Relaxed surfaces of MoO2 (P21/c)

Miller indices refer to the conventional cell with roughly a = 5.6 Å, b = 4.9 Å, c = 5.6 Å, beta = 121.0°. A slab's termination, or an adsorbate's site, needn't be the most stable one. Unless it was free, the lattice is the bulk crystal's, which may come from another functional.

A (010) slab (12 Mo and 24 O atoms), relaxed in r2SCAN:
36
Lattice="5.5365 0 0 -2.8388 4.8706 0 0 0 28.8844" pbc="T T F"
O 3.993 1.803 7.018
O 0.561 3.735 7.466
Mo 3.372 0.577 8.291
Mo -0.767 2.78 8.46
O -1.145 4.593 9.161
O 3.037 2.316 9.326
O 1.583 4.749 9.741
O 0.374 2.104 9.781
Mo 0.526 0.288 10.785
Mo 1.945 3.068 10.817
O 2.129 1.214 11.701
O -1.958 3.495 11.826
O -0.538 1.064 12.186
O 0.708 3.647 12.252
Mo 3.351 0.628 13.193
Mo -0.854 2.713 13.265
O -1.048 4.56 14.174
O 3.027 2.278 14.273
O 1.611 4.718 14.624
O 0.365 2.125 14.725
Mo 0.568 0.271 15.621
Mo 1.934 3.062 15.692
O 2.147 1.21 16.636
O -1.948 3.496 16.705
O -0.513 1.04 17.101
O 0.73 3.636 17.208
Mo 3.361 0.62 18.053
Mo -0.909 2.712 18.102
O -1.077 4.607 19.094
O 2.959 2.279 19.154
O 1.521 4.774 19.741
O 0.135 2.229 19.777
Mo 0.61 0.412 20.412
Mo 1.87 2.931 20.481
O 1.563 1.468 21.72
O 2.887 3.979 21.751

A (010) slab (36 Mo and 72 O atoms), relaxed in r2SCAN:
108
Lattice="9.6887 0 0 4.6696 8.3499 0 0 0 28.8844" pbc="T T F"
O 6.588 2.051 7.136
O 11.374 4.834 7.136
O 6.472 7.617 7.136
O 1.676 2.103 7.169
O 6.462 4.886 7.169
O 11.248 7.669 7.169
Mo 2.158 0.684 8.404
Mo 6.944 3.468 8.404
Mo 11.73 6.251 8.404
Mo 6.884 0.714 8.474
Mo 1.982 3.497 8.474
Mo 6.768 6.28 8.474
O 8.175 2.051 9.142
O 3.31 2.163 9.102
O 3.273 4.834 9.142
O 8.096 4.947 9.102
O 8.059 7.618 9.142
O 12.882 7.73 9.102
O 0.893 0.701 9.734
O 5.679 3.485 9.734
O 10.466 6.268 9.734
O 5.552 0.718 9.794
O 10.339 3.502 9.794
O 5.436 6.285 9.794
Mo 9.396 1.933 10.831
Mo 4.45 2.271 10.783
Mo 4.494 4.716 10.831
Mo 9.236 5.054 10.783
Mo 9.28 7.499 10.831
Mo 14.022 7.838 10.783
O 3.498 0.649 11.672
O 8.284 3.432 11.672
O 13.07 6.216 11.672
O 8.167 0.733 11.779
O 3.265 3.517 11.779
O 8.051 6.3 11.779
O 5.739 2.118 12.184
O 10.525 4.902 12.184
O 5.622 7.685 12.184
O 10.741 2.034 12.252
O 5.838 4.817 12.252
O 10.624 7.6 12.252
Mo 2.171 0.539 13.189
Mo 6.957 3.322 13.189
Mo 11.743 6.106 13.189
Mo 6.848 0.855 13.262
Mo 11.634 3.638 13.262
Mo 6.732 6.422 13.262
O 3.053 2.139 14.158
O 7.839 4.922 14.158
O 12.625 7.706 14.158
O 8.074 2.054 14.254
O 3.172 4.837 14.254
O 7.958 7.62 14.254
O 0.837 0.662 14.622
O 5.623 3.445 14.622
O 10.409 6.228 14.622
O 5.504 0.747 14.719
O 10.29 3.531 14.719
O 5.388 6.314 14.719
Mo 4.397 2.247 15.614
Mo 9.183 5.03 15.614
Mo 13.969 7.813 15.614
Mo 9.408 1.931 15.687
Mo 4.505 4.714 15.687
Mo 9.292 7.497 15.687
O 3.503 0.642 16.625
O 8.289 3.425 16.625
O 13.075 6.209 16.625
O 8.19 0.727 16.693
O 3.288 3.51 16.693
O 8.074 6.293 16.693
O 5.716 2.125 17.097
O 10.502 4.908 17.097
O 5.599 7.692 17.097
O 10.735 2.041 17.204
O 5.833 4.824 17.204
O 10.619 7.607 17.204
Mo 2.159 0.541 18.046
Mo 6.945 3.324 18.046
Mo 11.731 6.108 18.046
Mo 6.901 0.879 18.094
Mo 11.687 3.663 18.094
Mo 6.785 6.446 18.094
O 3.101 2.11 19.082
O 8.131 2.093 19.142
O 3.228 4.876 19.142
O 7.887 4.893 19.082
O 8.014 7.66 19.142
O 12.673 7.677 19.082
O 0.938 0.659 19.734
O 5.724 3.443 19.734
O 10.51 6.226 19.734
O 5.761 0.772 19.775
O 10.547 3.555 19.775
O 5.645 6.338 19.775
Mo 4.433 2.105 20.402
Mo 9.219 4.888 20.402
Mo 4.317 7.672 20.402
Mo 9.396 2.076 20.472
Mo 4.493 4.859 20.472
Mo 9.279 7.643 20.472
O 4.127 0.711 21.708
O 9.04 0.659 21.74
O 4.137 3.442 21.74
O 8.913 3.494 21.708
O 8.923 6.226 21.74
O 4.011 6.278 21.708

A (011) slab (16 Mo and 32 O atoms), relaxed in r2SCAN:
48
Lattice="5.5678 0 0 -2.6825 6.8702 0 0 0 27.9966" pbc="T T F"
O 2.764 6.791 7.207
O 2.672 0.164 7.498
Mo 1.519 6.853 8.649
Mo 1.141 0.238 8.659
O 1.241 2.222 8.721
O 4.135 1.986 8.782
O 1.344 4.851 8.782
O -1.454 5.061 8.776
Mo 2.891 3.521 8.966
Mo -0.242 3.551 9.097
O 2.585 0.071 10.154
O 5.441 0.084 10.22
O 2.714 3.505 10.801
O -0.16 3.504 10.943
Mo 2.489 0.046 12.13
Mo 0.012 0.099 12.14
O 3.987 1.454 12.239
O 1.288 1.631 12.205
O 1.35 5.566 12.205
O -1.473 5.386 12.263
Mo 3.922 3.433 12.419
Mo 1.432 3.578 12.358
O -0.081 3.507 13.746
O 2.627 3.482 13.904
O 5.421 0.099 14.092
O 2.56 0.074 14.251
Mo 1.048 0.003 15.638
Mo 4.125 0.147 15.578
O 1.27 5.065 15.733
O 1.192 1.949 15.792
O 4.061 2.127 15.757
O -1.553 4.885 15.792
Mo -0.009 3.535 15.867
Mo 2.467 3.482 15.857
O 2.64 0.077 17.053
O 5.334 0.076 17.195
O -0.105 3.509 17.842
O 2.606 3.497 17.776
Mo 2.722 0.029 18.9
Mo 5.157 0.06 19.031
O 3.913 1.595 19.215
O 1.252 5.39 19.22
O -1.546 5.6 19.215
O 1.239 1.359 19.275
Mo 1.339 3.343 19.337
Mo 3.846 3.598 19.348
O -0.192 3.417 20.498
O 2.601 3.66 20.79

A (11-1) slab (16 Mo and 32 O atoms), relaxed in r2SCAN:
48
Lattice="5.5365 0 0 -2.8388 6.8896 0 0 0 27.6359" pbc="T T F"
O 2.373 0.799 7.326
O 5.052 0.23 7.494
Mo 0.579 6.247 7.916
O -0.955 4.85 8.02
Mo 2.035 2.57 8.076
O 1.74 4.495 8.135
O 3.729 2.252 8.932
Mo 3.417 4.217 9.287
Mo 4.801 0.637 9.378
O 0.815 2.051 9.377
O 0.283 6.532 9.822
O -2.388 6.116 10.036
O -0.645 4.154 10.742
O 2.245 3.767 10.908
O 4.603 1.349 11.364
Mo 0.609 2.737 11.351
Mo -0.82 6.112 11.406
O 1.722 1.166 11.775
O 0.828 5.71 12.417
Mo 3.369 0.758 12.793
Mo 1.947 4.142 12.842
O -2.04 5.523 12.832
O 0.305 3.116 13.275
O 3.177 2.711 13.453
O 4.916 0.727 14.183
O 2.251 0.321 14.361
Mo -0.812 2.679 14.843
O 1.758 4.804 14.804
Mo -2.229 6.185 14.793
O -1.11 4.617 15.219
O 0.834 2.272 15.861
Mo 0.538 4.215 16.23
Mo 1.947 0.701 16.284
O 3.49 2.088 16.272
O -2.527 6.56 16.728
O 0.363 6.173 16.894
O 2.106 4.211 17.6
O -0.565 3.795 17.814
O 1.741 1.386 18.259
Mo 3.292 2.801 18.257
Mo 1.838 6.11 18.348
O 4.365 1.186 18.703
O -2.022 5.833 19.501
Mo 0.522 0.868 19.56
O 0.673 5.477 19.616
Mo -0.862 4.08 19.72
O 3.041 3.207 20.142
O 0.183 2.638 20.31

A (10-2) slab (20 Mo and 40 O atoms), relaxed in r2SCAN with the first 24 atoms held:
60
Lattice="4.8727 0 0 0 9.5669 0 0 0 27.8724" pbc="T T F"
Mo 2.398 1.121 11.671
O 3.397 2.939 11.698
Mo 0.039 5.904 11.671
O 3.912 7.722 11.698
O 1.061 4.271 12.126
O 1.375 9.055 12.126
O 3.811 0.567 12.927
O 3.498 5.35 12.927
O 1.476 1.899 13.356
Mo 2.475 3.717 13.383
O 0.96 6.682 13.356
Mo 4.834 8.501 13.383
Mo 0.039 1.139 14.49
O 3.912 2.957 14.517
Mo 2.398 5.922 14.49
O 3.397 7.741 14.517
O 1.375 4.289 14.945
O 1.061 9.073 14.945
O 3.498 0.585 15.746
O 3.811 5.368 15.746
O 0.96 1.917 16.174
Mo 4.834 3.735 16.202
O 1.476 6.701 16.174
Mo 2.475 8.519 16.202
O 4.017 0.286 7.133
O 3.292 5.07 7.133
O 1.281 2.062 7.692
O 1.155 6.846 7.692
Mo 2.472 3.601 7.889
Mo 4.837 8.385 7.889
Mo 0.066 1.078 8.786
Mo 2.371 5.861 8.786
O 3.831 2.873 8.93
O 3.478 7.656 8.93
O 1.304 4.259 9.302
O 1.133 9.042 9.302
O 3.532 0.544 10.101
O 3.777 5.328 10.101
O 0.966 1.889 10.515
O 1.471 6.672 10.515
Mo 4.826 3.698 10.584
Mo 2.483 8.482 10.584
Mo 2.39 1.158 17.288
Mo 0.047 5.941 17.288
O 3.402 2.967 17.358
O 3.907 7.751 17.358
O 1.096 4.312 17.772
O 1.341 9.095 17.772
O 3.74 0.597 18.57
O 3.569 5.381 18.57
O 1.395 1.983 18.942
O 1.042 6.767 18.942
Mo 2.502 3.778 19.087
Mo 4.807 8.562 19.087
Mo 0.036 1.255 19.983
Mo 2.401 6.038 19.983
O 3.717 2.794 20.18
O 3.592 7.577 20.18
O 1.581 4.57 20.739
O 0.855 9.353 20.739
